Relaxed surfaces of AgLa3 (R-3c)

Miller indices refer to the conventional cell with roughly a = 7.3 Å, c = 16.9 Å. A slab's termination, or an adsorbate's site, needn't be the most stable one. Unless it was free, the lattice is the bulk crystal's, which may come from another functional.

A (0001) slab (6 Ag and 18 La atoms), relaxed in r2SCAN+rVV10:
24
Lattice="7.3133 0 0 -3.6567 6.3335 0 0 0 29.5933" pbc="T T F"
La 3.026 0.112 7.762
La 5.703 2.565 7.762
La 2.241 3.657 7.762
Ag 0 0 8.274
Ag 3.657 2.111 10.453
La 0.637 2.143 10.627
La -2.119 4.71 10.627
La 1.482 5.814 10.627
La 2.148 0.508 13.364
La 5.8 1.606 13.364
La 3.022 4.22 13.364
Ag 0 4.222 13.531
Ag 0 0 16.063
La 4.291 0.002 16.229
La 1.513 2.616 16.229
La 5.166 3.715 16.229
La -0.637 2.079 18.966
La 2.175 4.742 18.966
La -1.537 5.846 18.966
Ag 3.657 2.111 19.14
Ag 0 4.222 21.32
La 5.073 0.566 21.831
La 1.61 1.658 21.831
La 4.287 4.11 21.831

A (10-11) slab (6 Ag and 18 La atoms), relaxed in r2SCAN+rVV10 with the first 8 atoms held:
24
Lattice="6.9985 0 0 -3.1774 6.2357 0 0 0 31.483" pbc="T T F"
La 0.483 2.222 13.744
Ag 3.982 1.848 14.261
La -0.773 5.51 14.261
La 2.727 5.136 14.777
La 5.559 2.652 16.706
La 2.06 2.278 17.222
Ag -2.695 5.94 17.222
La 0.805 5.566 17.739
La -0.671 5.012 8.058
La 1.718 2.463 8.308
La 5.228 1.498 8.496
Ag 3.321 4.918 8.849
Ag -0.141 3.156 10.758
La 1.084 0.193 11.089
La 3.846 3.041 11.551
La 1.415 5.693 11.55
La -0.128 2.095 19.933
La 4.44 4.748 19.932
La 3.381 1.36 20.394
Ag 1.429 4.632 20.725
Ag 4.965 2.87 22.634
La 6.235 0.055 22.987
La -0.431 5.325 23.175
La 1.958 2.776 23.425

A (01-12) slab (6 Ag and 18 La atoms), relaxed in r2SCAN+rVV10 with the first 8 atoms held:
24
Lattice="6.9985 0 0 0 7.3133 0 0 0 28.708" pbc="T T F"
La 5.238 1.509 12.871
La 1.738 2.147 12.871
La 5.904 5.166 13.752
La 2.405 5.804 13.752
Ag 3.982 0 15.837
La 0.483 0.638 15.837
La 3.982 3.019 15.837
Ag 0.483 3.657 15.837
La 6.949 5.133 7.909
La 3.449 5.837 7.909
La 5.297 1.699 8.731
La 1.797 1.958 8.731
La 3.697 4.499 10.653
La 0.198 6.471 10.653
Ag 3.399 0.229 10.838
Ag 6.898 3.428 10.838
La 2.158 5.393 17.914
La 5.658 5.577 17.914
La 2.205 1.757 18.712
La 5.704 1.899 18.712
Ag 0.433 3.897 20.335
Ag 3.933 7.073 20.335
La 3.929 4.107 20.977
La 0.43 6.863 20.977

A (11-23) slab (8 Ag and 24 La atoms), relaxed in r2SCAN+rVV10 with the first 16 atoms held:
32
Lattice="6.9985 0 0 -3.1774 12.077 0 0 0 26.3454" pbc="T T F"
Ag 0.483 6.49 10.879
La 2.405 0.926 11.145
La 3.982 5.911 11.145
La 5.904 0.346 11.412
La -1.439 9.313 11.875
La 0.483 3.748 12.141
La 2.06 8.733 12.141
Ag 3.982 3.169 12.408
Ag -2.695 11.924 13.937
La -0.773 6.36 14.204
La 0.805 11.345 14.204
La 2.727 5.78 14.471
La 5.559 2.67 14.933
La 2.06 2.09 15.2
La 4.304 9.182 15.2
Ag 0.805 8.603 15.467
La -3.074 11.998 8.097
Ag 3.447 0.887 8.291
La 2.411 6.697 8.314
La -1.049 7.21 8.387
La 0.611 10.03 8.971
La 4.937 3.426 9.126
La 1.128 3.52 9.092
Ag 3.753 9.316 9.445
Ag 4.533 5.777 16.9
La 3.349 11.667 17.22
La 0.16 11.573 17.253
La 0.677 5.062 17.374
La 2.336 7.883 17.959
La -1.123 8.396 18.031
Ag 1.018 2.129 18.054
La 4.361 3.095 18.249
